Relaxed crystal structures

WMn2Ni9 (P4/mmm), relaxed in r2SCAN:
{"group": "P4/mmm", "cell": {"a": 3.57, "c": 10.709}, "sites": [["W", "1a", 0, 0, 0], ["Mn", "2g", 0, 0, 0.3382], ["Ni", "1c", 0.5, 0.5, 0], ["Ni", "2e", 0, 0.5, 0.5], ["Ni", "2h", 0.5, 0.5, 0.3325], ["Ni", "4i", 0, 0.5, 0.1657]]}
